Relaxed crystal structures

AsIO5 (Cc), relaxed in r2SCAN:
{"group": "Cc", "cell": {"a": 7.938, "b": 7.296, "c": 8.132, "beta": 115.31}, "sites": [["As", "4a", 0, 0.1388, 0], ["I", "4a", 0.2481, 0.2484, 0.7486], ["O", "4a", 0.0526, 0.3427, 0.5708], ["O", "4a", 0.1219, 0.2788, 0.925], ["O", "4a", 0.1533, 0.0196, 0.182], ["O", "4a", 0.3495, 0.4848, 0.3203], ["O", "4a", 0.3807, 0.2181, 0.5741]]}
